Relaxed point defects in DyK5O4 (Pmmn)

Each is one defect in a periodic cell, named by the atoms that it adds and removes. Nearby atoms may have rearranged, and its site needn't be the most stable one. Unless it was free, the lattice is the bulk crystal's, which may come from another functional.

One O vacancy (Dy6K30O23, charge +2), loosely relaxed in r2SCAN:
59
Lattice="0 8.2714 -6.2483 8.5323 0 -6.2483 -8.5323 -8.2714 -6.2483" pbc="T T T"
K -0.572 -0.145 -17.14
O -2.126 -0.232 -14.962
K 0.493 -4.265 -14.165
K -4.794 0.08 -14.096
K 0.484 0.097 -14.124
K 3.869 4.082 -13.998
Dy -2.12 -2.065 -13.846
Dy 6.419 6.224 -13.843
K -2.16 2.034 -13.637
O -3.916 -2.074 -12.66
O -0.282 -2.072 -12.678
O 4.585 6.192 -12.688
O 3.933 2.07 -12.376
O 0.321 2.1 -12.339
O 0.394 -6.117 -12.171
K 2.137 -1.879 -11.625
K -6.43 -2.084 -11.413
Dy 2.149 2.044 -11.165
K -0.949 -4.021 -11.073
K -3.723 -0.148 -10.888
K -0.533 -0.064 -10.871
K 4.838 -0.076 -10.884
K -3.916 -4.012 -10.847
K 4.804 4.241 -10.822
K -0.336 4.291 -10.742
O 2.141 0.185 -10.071
O -6.407 0.269 -10.07
O -6.442 -4.382 -10.031
O 2.183 3.851 -10.018
O -2.111 -3.911 -8.716
O -2.15 -0.252 -8.739
O 6.41 -0.222 -8.712
O -2.176 4.388 -8.736
O 6.421 4.368 -8.69
K -4.809 -4.283 -7.909
K -4.75 0.1 -7.889
K 0.527 0.084 -7.863
K 3.745 0.13 -7.865
K 0.56 4.011 -7.806
K 3.761 4.018 -7.845
K 0.401 -4.2 -7.745
Dy -2.163 -2.063 -7.61
K -2.091 2.052 -7.382
K 6.368 2.059 -7.376
O -4.001 -2.1 -6.462
O -0.289 6.22 -6.455
O -0.363 -2.121 -6.418
O 0.311 2.029 -6.066
O -4.664 -6.144 -5.956
O 3.96 2.07 -6.03
K 2.174 -2.044 -5.068
Dy 2.118 2.046 -4.898
Dy -6.395 -6.229 -4.829
K -3.306 -4.031 -4.839
K -0.545 4.217 -4.658
K -0.499 -0.124 -4.616
K 4.772 -0.102 -4.622
O 2.135 0.245 -3.725
K 0.51 0.161 -1.603

One K vacancy (Dy6K29O24, charge -1), loosely relaxed in r2SCAN:
59
Lattice="0 8.2714 -6.2483 8.5323 0 -6.2483 -8.5323 -8.2714 -6.2483" pbc="T T T"
K -0.509 -0.074 -17.085
O -2.133 -0.273 -14.964
K 3.889 4.037 -14.441
K 0.559 -4.265 -14.107
K -4.794 0.003 -14.133
K 0.547 0.139 -14.067
Dy -2.086 -2.099 -13.843
Dy 6.435 6.227 -13.802
K -2.193 2.047 -13.644
O -0.246 -2.091 -12.727
O -3.887 -2.116 -12.646
O 3.856 2.13 -12.393
O 0.3 -6.202 -12.287
O 0.188 2.071 -12.224
K 2.332 -2.171 -11.297
K -6.362 -2.071 -11.332
Dy 2.076 2.112 -11.163
K -1.4 4.155 -11.1
K 4.792 4.224 -10.964
K -0.533 -4.014 -10.861
K -0.433 -0.188 -10.877
K -3.703 -0.063 -10.919
K 4.787 -0.04 -10.907
K -3.758 -4.052 -10.799
O -6.37 -4.406 -9.987
O 1.948 -4.417 -9.972
O -6.407 0.244 -10.023
O 2.172 0.266 -10.043
O 2.271 3.867 -9.962
O -2.075 -0.197 -8.773
O -2.139 -3.89 -8.689
O 6.419 -0.222 -8.719
O 6.429 4.359 -8.747
O -2 4.386 -8.596
K 0.553 0.134 -7.871
K 3.772 0.108 -7.878
K -4.764 0.183 -7.924
K 0.555 4.057 -7.948
K 3.806 3.99 -7.837
K -4.752 -4.178 -7.684
K 0.531 -4.243 -7.744
Dy -2.126 -2.02 -7.624
K -2.113 2.074 -7.348
K 6.419 2.071 -7.345
O 4.569 -2.063 -6.472
O -3.936 -1.916 -6.499
O -0.335 -2.025 -6.424
O -0.272 6.265 -6.392
O -4.644 -6.309 -6.157
O 0.342 2.077 -6.055
O 3.982 2.035 -6.02
K 2.047 -2.18 -5.113
Dy -6.386 -6.189 -4.901
Dy 2.149 2.043 -4.877
K -0.487 4.255 -4.651
K 4.758 -0.176 -4.627
K -0.501 -0.125 -4.609
O 2.124 0.194 -3.784
K 0.547 0.145 -1.596

One Dy vacancy (Dy5K30O24, charge -3), relaxed in r2SCAN:
59
Lattice="0 8.2714 -6.2483 8.5323 0 -6.2483 -8.5323 -8.2714 -6.2483" pbc="T T T"
K -0.111 0.076 -17.112
O -2.046 -0.322 -15.076
K 0.545 -0.039 -14.054
K -4.677 0.206 -14.116
K 0.504 -4.323 -13.998
K 3.802 4.044 -14.041
Dy -2.138 -2.082 -13.869
K -1.839 2.082 -13.944
Dy 6.445 6.175 -13.838
O -3.981 -2.066 -12.758
O -0.391 -2.127 -12.623
O 4.67 6.211 -12.61
O -0.369 -6.218 -12.488
O -3.889 2.095 -12.53
O 0.382 2.068 -12.348
O 4.01 2.048 -12.18
K -6.293 -2.275 -11.36
K 2.035 -1.852 -11.391
Dy 2.124 2.125 -11.128
K -3.475 -4.092 -11.021
K -0.805 -0.027 -10.967
K -0.863 4.116 -11.011
K -4.105 0.144 -10.878
K 4.789 4.269 -10.873
K -0.109 -4.251 -10.817
K 4.706 -0.23 -10.845
O -6.363 -4.533 -9.952
O 2.085 3.968 -10.029
O 2.059 0.378 -9.936
O -6.362 -0.409 -9.706
O 2.19 -3.587 -9.618
O -2.047 -3.779 -8.835
O 6.344 -0.353 -8.808
O 6.353 4.411 -8.814
O -2.136 -0.163 -8.665
O -2.117 4.323 -8.67
K -4.694 -4.273 -7.87
K 3.653 -0.084 -7.869
K 0.464 0.106 -7.876
K 0.48 3.969 -7.912
K 3.68 4.09 -7.89
K 0.55 -4.087 -7.782
K -4.767 0.076 -7.809
K 6.134 2.036 -7.664
Dy -2.142 -2.036 -7.609
K -2.166 2.068 -7.264
O -0.229 6.173 -6.514
O -3.927 -2.095 -6.425
O -0.371 -2.013 -6.364
O 3.82 2.044 -6.202
O 0.239 2.082 -5.996
K 2.123 -2.054 -5.11
Dy 2.113 2.006 -4.908
K 5.062 0.033 -4.757
K -4.147 -4.228 -4.625
K -0.527 -0.115 -4.572
K -0.425 4.377 -4.56
O 2.156 0.193 -3.771
K 0.543 0.187 -1.516

One Dy vacancy (Dy5K30O24, charge -2, atomic moments summing to 0.8 μB), relaxed in r2SCAN:
59
Lattice="0 8.2714 -6.2483 8.5323 0 -6.2483 -8.5323 -8.2714 -6.2483" pbc="T T T"
K -0.16 0.024 -17.116
O -2.033 -0.304 -15.056
K -4.681 0.173 -14.15
K 0.486 -4.311 -14.034
K 0.547 -0.031 -14.036
K 3.811 4.044 -14.025
Dy -2.131 -2.076 -13.861
K -1.857 2.084 -13.911
Dy 6.438 6.183 -13.837
O -3.975 -2.045 -12.745
O -0.366 -2.13 -12.633
O 4.655 6.209 -12.619
O -0.343 -6.223 -12.459
O -3.94 2.09 -12.524
O 0.366 2.062 -12.348
O 3.993 2.045 -12.199
K -6.305 -2.276 -11.387
K 2.052 -1.871 -11.401
Dy 2.118 2.108 -11.128
K -3.461 -4.087 -11.03
K -0.816 4.153 -10.981
K -0.786 -0.048 -10.945
K -4.065 0.102 -10.884
K 4.78 4.268 -10.864
K -0.142 -4.223 -10.817
K 4.725 -0.222 -10.847
O -6.385 -4.498 -9.955
O 2.091 3.951 -10.027
O 2.068 0.343 -9.949
O 2.19 -3.688 -9.67
O -6.363 -0.354 -9.743
O -2.041 -3.803 -8.819
O 6.348 -0.331 -8.793
O 6.354 4.407 -8.788
O -2.16 -0.174 -8.668
O -2.13 4.33 -8.668
K -4.7 -4.254 -7.907
K 3.651 -0.058 -7.855
K 0.458 0.123 -7.877
K 0.478 3.974 -7.914
K 3.675 4.104 -7.885
K 0.561 -4.084 -7.754
K -4.754 0.08 -7.796
Dy -2.144 -2.045 -7.608
K 6.143 2.039 -7.64
K -2.159 2.068 -7.267
O -0.233 6.183 -6.504
O -3.944 -2.105 -6.436
O -0.366 -2.007 -6.38
O 3.845 2.064 -6.18
O 0.257 2.086 -6.005
K 2.125 -2.047 -5.089
Dy 2.12 2.025 -4.903
K 5.052 0.018 -4.753
K -4.093 -4.194 -4.629
K -0.528 -0.109 -4.585
K -0.462 4.353 -4.58
O 2.151 0.214 -3.759
K 0.529 0.158 -1.551

One interstitial O atom (Dy6K30O25, charge -2), loosely relaxed in r2SCAN:
61
Lattice="0 8.2714 -6.2483 8.5323 0 -6.2483 -8.5323 -8.2714 -6.2483" pbc="T T T"
K -0.589 -0.207 -17.27
O -2.12 -0.21 -14.98
K 0.52 0.088 -14.16
K 0.491 -4.244 -14.138
K -4.795 0.1 -14.141
K 3.716 4.12 -14.142
Dy -2.15 -2.05 -13.869
K -2.147 2.084 -13.617
O -3.979 -2.074 -12.727
O -0.354 -2.071 -12.715
O 0.3 2.064 -12.359
O 4.782 6.222 -12.41
O 0.304 -6.21 -12.319
O 3.945 2.01 -12.334
K -6.416 -2.117 -11.448
Dy 2.128 2.089 -11.19
K -3.751 -3.989 -10.884
K -0.469 -4.02 -10.912
K 2.427 -2.07 -10.903
K -3.751 -0.125 -10.901
K -0.49 -0.115 -10.922
K 4.835 4.15 -10.91
K -0.462 4.26 -10.874
K 4.917 -0.167 -10.813
O -6.41 0.135 -10.068
O 2.173 3.946 -10.108
O 2.006 -4.55 -9.963
O -6.393 -4.356 -9.993
O 1.975 0.386 -9.954
O 4.42 -2.072 -9.206
O -2.125 -3.915 -8.766
O -2.138 -0.278 -8.791
O 6.413 4.409 -8.753
O 6.625 -0.065 -8.677
O -1.914 4.174 -8.683
K 0.507 -4.254 -7.859
Dy 6.18 -2.077 -7.857
K 3.708 0.007 -7.898
K -4.803 0.068 -7.855
K 0.535 4.043 -7.866
K 3.739 4.017 -7.937
K -4.815 -4.225 -7.81
K 0.468 0.182 -7.846
Dy -2.113 -2.082 -7.637
K 6.399 2.108 -7.358
K -2.155 2.009 -7.333
O -0.261 6.178 -6.576
O -3.938 -2.081 -6.545
O -0.295 -2.053 -6.463
O -4.595 -6.24 -6.082
O 3.936 2.153 -6.072
O 0.302 2.074 -6.005
K 2.246 -2.03 -5.171
Dy -6.421 -6.281 -4.907
Dy 2.136 2.105 -4.9
K -0.585 4.306 -4.754
K 4.837 0.01 -4.651
K -0.44 -0.121 -4.6
K -3.631 -3.993 -4.545
O 2.198 0.271 -3.796
K 0.539 0.042 -1.604

One interstitial O atom (Dy6K30O25, charge -1, atomic moments summing to 0.8 μB), loosely relaxed in r2SCAN:
61
Lattice="0 8.2714 -6.2483 8.5323 0 -6.2483 -8.5323 -8.2714 -6.2483" pbc="T T T"
K -0.54 -0.159 -17.197
O -2.121 -0.239 -14.993
K 0.536 -4.219 -14.107
K -4.763 0.126 -14.145
K 0.539 0.062 -14.141
K 3.695 3.941 -14.139
Dy -2.14 -2.062 -13.854
K -2.114 2.075 -13.634
O -3.989 -2.071 -12.737
O -0.35 -2.072 -12.664
O 4.552 6.21 -12.686
O 0.339 -6.249 -12.363
O 0.359 2.077 -12.393
O -4.542 2.043 -12.304
O 4.024 2.025 -12.275
K -6.425 -2.113 -11.437
Dy 2.159 2.11 -11.192
K 2.276 -2.07 -10.963
K -0.51 -4.086 -10.92
K -3.736 -3.967 -10.867
K -3.743 -0.141 -10.888
K -0.51 -0.064 -10.915
K -0.475 4.233 -10.937
K 4.833 4.252 -10.932
K 4.82 -0.167 -10.785
O -6.392 0.142 -10.058
O 2.193 3.955 -10.09
O 2.022 -4.541 -10.003
O -6.377 -4.357 -9.997
O 2.013 0.386 -9.982
O 4.237 -2.078 -8.998
O 6.615 -0.154 -8.758
O -1.928 4.253 -8.763
O 6.415 4.401 -8.753
O -2.128 -3.891 -8.736
O -2.147 -0.256 -8.748
K 0.506 -4.223 -7.888
K 0.486 0.15 -7.871
K 3.696 0.179 -7.885
K 3.771 4.007 -7.908
K 0.552 4.081 -7.882
K -4.786 -4.231 -7.806
Dy 6.28 -2.086 -7.808
K -4.791 0.073 -7.827
Dy -2.131 -2.067 -7.6
K -2.098 2.052 -7.363
K 6.451 2.072 -7.4
O -0.303 -2.043 -6.463
O -0.417 6.174 -6.487
O -3.936 -2.079 -6.437
O 0.393 2.1 -6.072
O 4.02 2.128 -6.025
K 2.136 -2.034 -5.183
Dy -6.395 -6.29 -4.931
Dy 2.188 2.097 -4.892
K -0.455 -0.054 -4.671
K 4.83 -0.093 -4.68
K -0.526 4.243 -4.682
K -3.732 -4.008 -4.534
O 2.206 0.252 -3.805
K 0.559 0.004 -1.622

One interstitial Dy atom (Dy7K30O24, charge +3), loosely relaxed in r2SCAN:
61
Lattice="0 8.2714 -6.2483 8.5323 0 -6.2483 -8.5323 -8.2714 -6.2483" pbc="T T T"
K -0.41 -0.06 -17.243
O -2.064 -0.23 -15.02
K 0.575 -4.393 -14.244
K 3.62 3.928 -14.151
K 0.468 0.045 -14.093
K -4.725 0.122 -14.099
Dy -2.132 -2.138 -13.963
K -2.122 2.145 -13.723
O -0.289 -2.218 -12.832
O -3.961 -2.124 -12.821
O 4.633 6 -12.775
O 0.845 -6.327 -12.495
O 3.474 2.117 -12.328
K 2.105 -2.06 -11.609
K -6.469 -2.15 -11.497
O -3.855 2.103 -11.463
O -0.451 2.098 -11.498
K -0.446 -4.281 -11.118
K -3.631 -4.153 -11.068
Dy -6.112 2.052 -11.063
Dy 1.777 2.081 -11.023
K 4.609 0.069 -10.897
K 4.594 4.199 -10.832
K -0.394 4.89 -10.763
K -0.447 -0.763 -10.7
K -3.922 -0.719 -10.697
Dy -2.139 2.092 -10.153
O 2.09 -4.347 -10.089
O -6.176 -4.365 -10.043
O -6.423 0.24 -10
O 2.046 0.205 -10.04
O 2.004 3.907 -9.983
O -2.063 -3.462 -8.93
O 6.313 -0.603 -8.904
O -2.14 3.881 -8.876
O -2.148 0.338 -8.839
O 6.353 4.253 -8.783
K 0.466 -3.968 -7.981
K -4.671 -4.039 -7.927
K 3.72 -0.119 -7.887
K -4.878 0.286 -7.883
K 3.742 3.944 -7.879
K 0.607 0.411 -7.812
K 0.591 3.942 -7.76
Dy -2.096 -1.711 -7.727
Dy -2.141 5.93 -7.7
K 6.377 1.868 -7.591
K -2.253 2.168 -6.683
O -3.881 -1.828 -6.576
O -0.297 -1.811 -6.604
O -0.39 6.131 -6.527
O 3.957 1.909 -6.161
O 0.294 2.144 -5.865
K 2.25 -2.004 -5.198
Dy 2.22 2.047 -4.865
K 4.873 -0.223 -4.694
K -0.462 -0.045 -4.593
K -3.888 -3.38 -4.49
K -0.462 4.361 -4.548
O 2.223 0.203 -3.763
K 0.575 -0.06 -1.687

O in place of one K atom (Dy6K29O25, charge -1), loosely relaxed in r2SCAN:
60
Lattice="0 8.2714 -6.2483 8.5323 0 -6.2483 -8.5323 -8.2714 -6.2483" pbc="T T T"
K -0.458 -0.03 -17.07
O -2.115 -0.291 -14.971
K 3.865 4.085 -14.381
K -4.819 -0.273 -14.272
K 0.593 -4.246 -14.094
K 0.584 0.178 -14.047
Dy -2.023 -2.094 -13.813
Dy 6.463 6.285 -13.788
K -2.189 2.033 -13.655
O -0.176 -2.063 -12.714
O -3.822 -2.115 -12.609
O 3.864 2.16 -12.368
O 0.351 -6.131 -12.228
O 0.204 2.075 -12.204
O -4.111 2.585 -11.682
K -6.325 -2.031 -11.313
K 2.349 -2.142 -11.234
Dy 2.087 2.15 -11.125
K -0.41 -0.161 -10.86
K -3.66 0.004 -10.941
K 4.801 0.014 -10.879
K 4.828 4.253 -10.937
K -3.745 -4.036 -10.767
K -0.545 -3.965 -10.818
O -6.354 -4.368 -9.975
O -6.366 0.319 -10.009
O 2.186 0.3 -10.018
O 1.882 -4.385 -9.882
O 2.345 3.908 -9.942
O -2.088 -0.167 -8.779
O 6.432 -0.159 -8.687
O 6.482 4.373 -8.723
O -2.165 -3.865 -8.638
O -2.028 4.441 -8.578
K 0.544 4.084 -8.013
K 3.774 0.14 -7.855
K -4.742 0.219 -7.896
K 0.548 0.173 -7.856
K 3.842 4.001 -7.804
K 0.484 -4.202 -7.658
K -4.735 -4.132 -7.638
Dy -2.124 -1.97 -7.61
K -2.111 2.113 -7.35
K 6.444 2.113 -7.303
O -4.786 -6.528 -6.505
O -3.916 -1.881 -6.453
O -0.349 -1.966 -6.416
O 4.605 -2.022 -6.438
O -0.222 6.32 -6.397
O 0.354 2.128 -6.057
O 4.001 2.069 -6
K 2.022 -2.164 -5.112
K -1.816 -4.098 -4.894
Dy 2.157 2.087 -4.882
Dy -6.356 -6.11 -4.828
K 4.801 -0.107 -4.654
K -0.461 4.301 -4.66
K -0.501 -0.095 -4.594
O 2.114 0.225 -3.811
K 0.573 0.235 -1.572

O in place of one K atom (Dy6K29O25, charge -3), loosely relaxed in r2SCAN:
60
Lattice="0 8.2714 -6.2483 8.5323 0 -6.2483 -8.5323 -8.2714 -6.2483" pbc="T T T"
K -0.681 0.016 -16.975
O 1.785 0.308 -16.188
O -2.379 -0.255 -14.914
K 3.651 4.22 -14.219
K -4.956 0.177 -14.001
Dy -2.493 -2.123 -13.864
K 0.823 -3.759 -13.678
Dy 6.35 6.269 -13.708
K 0.674 -0.339 -13.629
K -2.267 2.066 -13.632
O -4.414 -2.21 -12.935
O 2.76 -1.967 -12.862
O 4.539 6.252 -12.565
O 3.599 2.161 -12.539
O -0.988 -2.161 -12.362
O 0.285 -6.157 -12.325
O -0.035 1.849 -12.091
K 4.387 -0.353 -11.408
K -6.465 -1.957 -11.246
Dy 1.911 2.101 -11.183
K -1.983 0.079 -11.099
K 4.574 4.199 -10.957
K -3.843 -3.873 -10.932
K -0.631 -4.188 -10.781
K -0.935 4.129 -10.784
K 1.336 -1.836 -10.544
O 1.873 3.97 -10.111
O 2.019 -4.45 -10.012
O -6.48 -4.354 -9.947
O 2.35 0.525 -9.873
O 6.137 4.367 -8.813
O -2.178 -3.912 -8.703
O 6.389 -0.153 -8.55
O -2.126 -0.185 -8.523
O -2.185 4.394 -8.489
K -4.812 -0.021 -8.22
K 0.461 0.533 -8.092
K 3.549 3.802 -7.995
K 0.573 -4.731 -7.875
K -4.751 -4.022 -7.915
K 3.768 0.126 -7.802
K 0.44 4.182 -7.78
Dy -1.585 -2.084 -7.663
O 0.547 -2.088 -7.584
K 6.419 2.197 -7.347
K -2.339 2.09 -7.224
O -0.386 6.28 -6.279
O -4.615 -6.082 -6.082
O 3.861 2.111 -5.956
O 0.194 2.193 -5.985
O -2.133 -2.102 -5.631
K 1.926 -2.021 -5.326
Dy -6.427 -6.226 -4.9
K -4.211 -3.57 -4.934
Dy 2.009 2.102 -4.829
K -0.809 -0.089 -4.595
K 4.586 -0.106 -4.536
K -0.563 4.323 -4.445
O 1.971 0.252 -3.748
K 0.439 0.144 -1.565

O in place of one K atom (Dy6K29O25, charge -2, atomic moments summing to 0.8 μB), loosely relaxed in r2SCAN:
60
Lattice="0 8.2714 -6.2483 8.5323 0 -6.2483 -8.5323 -8.2714 -6.2483" pbc="T T T"
K -0.665 -0.057 -17.042
O 1.796 0.292 -16.144
O -2.298 -0.245 -14.908
K 3.548 4.239 -14.113
K -4.942 0.14 -13.972
K 0.713 -3.965 -13.826
Dy -2.371 -2.109 -13.849
Dy 6.331 6.257 -13.801
K 0.633 -0.177 -13.71
K -2.274 2.069 -13.638
O -4.257 -2.165 -12.846
O 2.874 -1.928 -12.752
O 4.581 6.25 -12.569
O 3.615 2.14 -12.478
O 0.287 -6.217 -12.353
O -0.758 -2.119 -12.438
O -0.033 1.934 -12.122
K -6.428 -1.945 -11.281
K 4.501 -0.202 -11.092
K -1.988 0.122 -11.141
Dy 1.892 2.099 -11.148
K -0.681 -4.223 -10.877
K -3.869 -3.892 -10.885
K 4.63 4.189 -10.913
K -0.853 4.33 -10.946
K 1.295 -1.852 -10.539
O 1.907 3.964 -10.075
O 1.962 -4.439 -10.026
O -6.46 -4.337 -9.904
O 2.264 0.485 -9.854
O -2.174 -3.928 -8.76
O 6.231 4.363 -8.77
O 6.306 -0.198 -8.711
O -2.114 -0.159 -8.582
O -2.274 4.413 -8.638
K -4.744 0.106 -8.178
K 0.441 0.488 -8.036
K 0.488 -4.675 -7.901
K 3.566 3.902 -7.93
K 0.381 4.095 -7.858
K -4.693 -4.084 -7.806
K 3.695 0.116 -7.754
Dy -1.693 -2.077 -7.725
K 6.367 2.118 -7.401
K -2.334 2.135 -7.282
O 0.386 -2.091 -7.219
O -0.37 6.259 -6.417
O -4.625 -6.112 -6.045
O 3.844 2.117 -5.96
O 0.173 2.181 -5.963
O -2.545 -2.11 -5.809
K 2.069 -2.021 -5.196
Dy -6.447 -6.252 -4.885
K -0.757 -0.225 -4.769
Dy 2.001 2.12 -4.814
K -4.097 -3.765 -4.645
K 4.638 -0.077 -4.527
K -0.558 4.363 -4.513
O 2.01 0.263 -3.753
K 0.398 0.142 -1.663

O in place of one Dy atom (Dy5K30O25, charge +1, atomic moments summing to 1.6 μB), loosely relaxed in r2SCAN:
60
Lattice="0 8.2714 -6.2483 8.5323 0 -6.2483 -8.5323 -8.2714 -6.2483" pbc="T T T"
K -0.355 0.031 -17.121
O 2.125 2.104 -16.94
O 2.151 0.911 -16.127
O -1.999 -0.263 -15.027
K 0.48 -4.248 -14.181
K -4.715 0.127 -14.185
K 0.568 0.071 -14.023
K 3.806 3.936 -13.992
K -1.895 2.083 -13.852
Dy -2.108 -2.042 -13.829
Dy 6.392 6.188 -13.833
O -0.261 -2.13 -12.677
O -3.952 -1.944 -12.669
O 4.555 6.176 -12.693
O -0.25 -6.218 -12.524
O -3.989 2.089 -12.505
O 0.354 2.046 -12.317
O 3.98 2.021 -12.2
K -6.377 -2.101 -11.483
K 2.116 -2.091 -11.419
Dy 2.125 2.013 -11.096
K -3.638 -3.995 -10.965
K -0.361 -4.205 -10.87
K 4.778 -0.223 -10.853
K -0.622 -0.147 -10.865
K -0.589 4.212 -10.87
K -3.88 0.093 -10.838
K 4.749 4.257 -10.839
O -6.385 -4.294 -10.065
O 2.077 0.131 -10.03
O 2.094 3.859 -9.998
O 2.151 -4.963 -9.891
O -2.023 -3.848 -8.806
O 6.372 -0.303 -8.761
O -2.218 -0.218 -8.683
O -2.189 4.346 -8.694
O 6.358 4.435 -8.726
K -4.741 -4.262 -7.965
K 3.668 0.045 -7.851
K 0.468 0.13 -7.858
K 0.479 4.011 -7.875
K 3.692 4.126 -7.862
K -4.736 0.154 -7.762
K 0.566 -4.189 -7.748
Dy -2.157 -2.074 -7.604
K 6.154 2.06 -7.619
K -2.111 2.067 -7.284
O -4.021 -2.16 -6.469
O -0.344 -2.063 -6.436
O -0.282 6.253 -6.438
O 3.91 2.099 -6.125
O 0.296 2.094 -6.034
K 2.118 -2.053 -5.05
Dy 2.134 2.112 -4.918
K 4.863 -0.077 -4.699
K -3.861 -4.185 -4.593
K -0.52 -0.095 -4.646
K -0.558 4.309 -4.643
O 2.163 0.299 -3.76
K 0.491 0.078 -1.678

O in place of one Dy atom (Dy5K30O25, charge -1), loosely relaxed in r2SCAN:
60
Lattice="0 8.2714 -6.2483 8.5323 0 -6.2483 -8.5323 -8.2714 -6.2483" pbc="T T T"
K -0.867 -0.433 -17.335
O -2.1 -0.425 -15.057
K 0.536 -0.063 -14.284
K -1.684 2.064 -14.131
K 0.608 -4.282 -14.011
K 3.742 4.082 -13.961
K -4.607 0.368 -13.914
Dy 6.426 6.107 -13.909
Dy -2.162 -2.137 -13.795
O -0.316 -2.116 -12.704
O -4.023 -1.992 -12.689
O 4.748 6.201 -12.567
O 0.582 1.93 -12.53
O -3.425 2.179 -12.344
O 4.148 1.998 -12.167
O 0.286 -6.563 -12.133
O -6.915 1.095 -11.784
K -6.416 -2.167 -11.518
K 2.013 -1.738 -11.341
K -1.214 3.8 -11.258
Dy 2.232 2.118 -11.16
K -0.817 0.062 -11.067
K -3.621 -3.91 -10.877
K 4.774 -0.287 -10.779
K -4.048 0.268 -10.848
K 4.844 4.258 -10.791
K -0.069 -4.175 -10.72
O -6.944 0.332 -10.504
O 2.24 3.972 -10.077
O -6.399 -4.363 -9.945
O 2.159 0.452 -9.871
O 2.115 -3.515 -9.564
O -2.035 -3.745 -8.819
O -2.242 4.318 -8.818
O 6.457 -0.257 -8.656
O -2.269 -0.132 -8.743
O 6.452 4.265 -8.615
K 0.441 3.863 -8.151
K 0.467 0.032 -7.929
K -4.571 -4.387 -7.768
K 3.734 0.019 -7.775
K -4.809 0.248 -7.79
K 3.716 3.961 -7.828
K 0.546 -3.986 -7.655
Dy -2.232 -1.978 -7.628
K 6.427 1.979 -7.279
K -2.097 2.098 -7.332
O -4.133 -2.002 -6.596
O -0.251 5.946 -6.579
O -0.537 -1.961 -6.298
O 0.432 2.072 -6.096
O 4.049 2.05 -5.964
K 1.928 -2.063 -5.054
Dy 2.195 2.099 -4.864
K -4.24 -4.116 -4.568
K -0.555 0.02 -4.591
K -0.502 4.14 -4.632
K 4.621 -0.209 -4.492
O 2.13 0.302 -3.697
K 0.662 -0.13 -1.581

O in place of one Dy atom (Dy5K30O25, charge -3), loosely relaxed in r2SCAN:
60
Lattice="0 8.2714 -6.2483 8.5323 0 -6.2483 -8.5323 -8.2714 -6.2483" pbc="T T T"
K -0.272 -0.047 -17.127
O -2.063 -0.336 -14.982
K 0.591 -4.243 -14.145
K 3.85 4.025 -14.005
Dy -2.149 -2.176 -13.894
K -1.754 2.049 -13.934
K 0.526 -0.154 -13.81
Dy 6.497 6.173 -13.819
K -4.685 0.312 -13.623
O -3.99 -2.146 -12.814
O -0.155 -6.294 -12.681
O -0.474 -2.289 -12.58
O 4.713 6.168 -12.6
O 0.444 2.01 -12.322
O 4.044 2.004 -12.275
O -3.495 2.165 -12.095
K -6.18 -2.127 -11.272
K 1.882 -1.877 -11.249
K -1.981 0.088 -11.157
Dy 2.204 2.025 -11.131
K -0.918 3.844 -11.052
K -0.139 -4.316 -10.889
K -3.571 -4.007 -10.906
K 4.796 -0.225 -10.936
K 4.836 4.189 -10.889
K -5.711 1.903 -10.608
O -6.247 -4.511 -9.994
O 2.21 3.866 -10.025
O 2.367 0.312 -9.89
O 2.243 -3.895 -9.72
O -6.597 -0.299 -9.629
O 6.417 4.315 -8.859
O -1.97 -3.878 -8.845
O 6.418 -0.37 -8.831
O -2.024 -0.242 -8.568
O -2.059 4.327 -8.638
K -4.675 -0.018 -7.995
K 0.527 0.038 -8.035
K 0.545 3.989 -7.961
K 3.714 3.977 -7.853
K 0.622 -4.185 -7.778
K 3.77 -0.06 -7.768
K 6.232 1.988 -7.655
K -4.725 -4.475 -7.63
Dy -2.088 -2.136 -7.6
K -2.084 2.029 -7.298
O -7.168 -6.266 -6.451
O -3.935 -2.143 -6.502
O -0.187 6.154 -6.488
O -0.33 -2.148 -6.338
O 4.035 2.005 -6.078
O 0.405 2.053 -6.089
K 2.103 -2.16 -5.098
Dy 2.23 1.992 -4.917
K -0.477 -0.132 -4.687
K -0.335 4.304 -4.635
K -3.871 -3.845 -4.508
K 4.849 -0.167 -4.512
O 2.209 0.153 -3.821
K 0.642 0.009 -1.688

O in place of one Dy atom (Dy5K30O25, charge -2, atomic moments summing to 0.8 μB), loosely relaxed in r2SCAN:
60
Lattice="0 8.2714 -6.2483 8.5323 0 -6.2483 -8.5323 -8.2714 -6.2483" pbc="T T T"
K -0.335 -0.09 -17.119
O -2.051 -0.332 -14.968
K 0.565 -4.301 -14.136
K 3.866 4.042 -13.998
Dy -2.142 -2.185 -13.896
K -1.789 2.064 -13.901
K 0.514 -0.131 -13.798
K -4.697 0.249 -13.76
Dy 6.497 6.175 -13.81
O -3.984 -2.152 -12.813
O -0.197 -6.33 -12.593
O -0.436 -2.291 -12.611
O 4.715 6.177 -12.592
O 0.405 2.014 -12.328
O 4.015 2.009 -12.299
O -3.604 2.116 -12.145
K -6.21 -2.141 -11.346
K 1.946 -1.911 -11.282
K -1.975 0.047 -11.165
Dy 2.183 2.013 -11.145
K -0.706 3.99 -10.963
K -0.162 -4.286 -10.87
K -3.565 -4.003 -10.911
K 4.816 -0.204 -10.921
K 4.807 4.189 -10.88
K -5.68 1.875 -10.617
O -6.269 -4.464 -9.985
O 2.151 3.861 -10.045
O 2.37 0.289 -9.92
O 2.276 -3.974 -9.763
O -6.593 -0.262 -9.651
O 6.418 4.307 -8.855
O -1.97 -3.874 -8.826
O 6.435 -0.368 -8.819
O -2.051 -0.235 -8.579
O -2.057 4.331 -8.636
K 0.518 0.074 -8.062
K -4.653 -0.009 -7.946
K 0.55 3.98 -7.918
K 3.704 3.966 -7.87
K 0.653 -4.188 -7.786
K 3.753 -0.052 -7.765
K -4.706 -4.427 -7.697
Dy -2.064 -2.122 -7.593
K 6.211 1.982 -7.648
K -2.083 2.036 -7.289
O -3.918 -2.14 -6.495
O -0.188 6.158 -6.466
O -7.253 -6.332 -6.361
O -0.287 -2.13 -6.359
O 0.412 2.045 -6.073
O 4.024 2.022 -6.071
K 2.137 -2.119 -5.081
Dy 2.23 2.015 -4.895
K -0.462 -0.123 -4.692
K -0.382 4.263 -4.645
K -3.797 -3.873 -4.524
K 4.865 -0.139 -4.531
O 2.239 0.188 -3.775
K 0.603 0.003 -1.696
